Relaxed structures: Ge/Si0.15625Ge0.84375 on Ge(110)

Each layer is strained to the substrate's lattice, and an alloy is one quasirandom cell.

A superlattice of the two layers (Ge118Si10), relaxed in r2SCAN:
128
Lattice="7.9903 0 0 0 11.3 0 0 0 31.8085" pbc="T T T"
Ge 0.008 0.009 0.995
Ge 3.988 0.01 1
Ge 1.997 4.21 0.962
Ge 5.993 4.234 1.009
Ge 0.005 5.639 1.002
Ge 3.99 5.638 1
Ge 1.998 9.888 1.01
Ge 5.992 9.898 0.991
Ge -0.001 1.409 3.002
Ge 3.995 1.409 3.004
Ge 1.997 2.821 2.984
Ge 5.992 2.823 3.005
Ge 0.001 7.06 2.996
Ge 3.994 7.059 2.995
Ge 1.997 8.474 3.004
Ge 5.993 8.479 2.99
Ge 1.997 4.238 4.984
Ge 5.993 4.237 5.001
Ge 3.996 5.651 4.998
Ge 7.989 5.651 4.997
Ge 1.997 9.884 5.002
Ge 5.992 9.882 4.997
Ge 0 11.297 5
Ge 3.995 11.297 5.001
Ge 0 1.411 6.999
Ge 3.995 1.412 6.996
Ge 1.997 2.827 6.989
Ge 5.992 2.825 6.998
Ge 0 7.06 6.999
Ge 3.994 7.06 7
Ge 1.997 8.473 7
Ge 5.992 8.473 6.997
Ge 0 0 8.999
Ge 3.994 -0.001 8.993
Ge 1.997 4.235 8.993
Ge 5.992 4.236 8.996
Ge -0.001 5.649 8.999
Ge 3.995 5.648 9
Ge 1.997 9.886 8.995
Ge 5.992 9.887 8.994
Ge 0 1.41 11
Ge 3.994 1.409 10.991
Ge 1.998 2.823 10.993
Ge 5.992 2.822 10.991
Ge 0 7.063 10.996
Ge 3.994 7.06 11
Ge 1.997 8.475 10.991
Ge 5.992 8.475 10.992
Ge 0 0 13.003
Ge 3.994 0 12.99
Ge 1.995 4.235 12.993
Ge 5.994 4.235 12.984
Ge 7.989 5.649 12.993
Ge 3.995 5.65 13.003
Ge 1.997 9.882 12.99
Ge 5.993 9.883 12.992
Ge 3.996 1.426 14.979
Ge 7.989 1.4 15.017
Ge 1.992 2.832 15.001
Ge 5.998 2.834 14.986
Ge 7.989 7.042 15.008
Ge 3.996 7.052 15.017
Ge 1.992 8.467 14.985
Ge 5.998 8.471 14.991
Si 0.001 0.002 16.968
Ge 3.993 0.001 16.961
Ge 1.997 4.291 16.977
Ge 5.993 4.29 16.958
Si 0 5.651 16.963
Si 3.995 5.651 16.964
Ge 1.968 9.913 16.957
Ge 6.021 9.911 16.972
Ge 0.007 1.408 18.915
Ge 3.99 1.432 18.939
Ge 5.999 2.83 18.927
Ge 0.007 7.032 18.925
Ge 3.988 7.039 18.921
Ge 1.993 8.466 18.927
Ge 5.997 8.456 18.945
Ge 1.993 2.854 18.974
Ge 0.005 0.006 20.926
Ge 3.99 0.007 20.926
Ge 5.998 4.234 20.922
Ge 0.034 5.616 20.929
Ge 3.963 5.616 20.928
Ge 1.997 9.879 20.92
Ge 5.993 9.888 20.929
Si 1.994 4.21 20.961
Ge 0.034 1.431 22.926
Ge 3.963 1.454 22.903
Ge 5.998 2.828 22.914
Si 1.994 2.851 22.895
Ge 0.004 7.038 22.923
Ge 3.992 7.045 22.927
Ge 1.994 8.466 22.913
Ge 5.997 8.461 22.91
Si 0.009 0.013 24.87
Ge 3.987 0.012 24.876
Ge 1.998 4.268 24.853
Ge 5.993 4.29 24.877
Si 0.005 5.643 24.872
Si 3.991 5.643 24.87
Ge 1.969 9.916 24.879
Ge 6.022 9.922 24.875
Ge 0.007 1.408 26.822
Ge 6 2.831 26.845
Ge 0.009 7.029 26.83
Ge 3.987 7.039 26.821
Ge 1.993 8.464 26.843
Ge 5.998 8.459 26.847
Ge 3.991 1.435 26.857
Ge 1.992 2.854 26.87
Ge 0.005 0.003 28.827
Ge 3.991 0.004 28.837
Ge 5.996 4.236 28.84
Ge 0.033 5.617 28.836
Ge 3.963 5.616 28.826
Ge 1.998 9.881 28.834
Ge 5.993 9.888 28.836
Si 1.996 4.214 28.857
Ge 0.034 1.441 30.811
Ge 3.961 1.44 30.819
Si 1.998 2.845 30.786
Ge 5.993 2.819 30.826
Ge 0.005 7.055 30.818
Ge 3.99 7.051 30.813
Ge 1.999 8.471 30.828
Ge 5.992 8.462 30.818
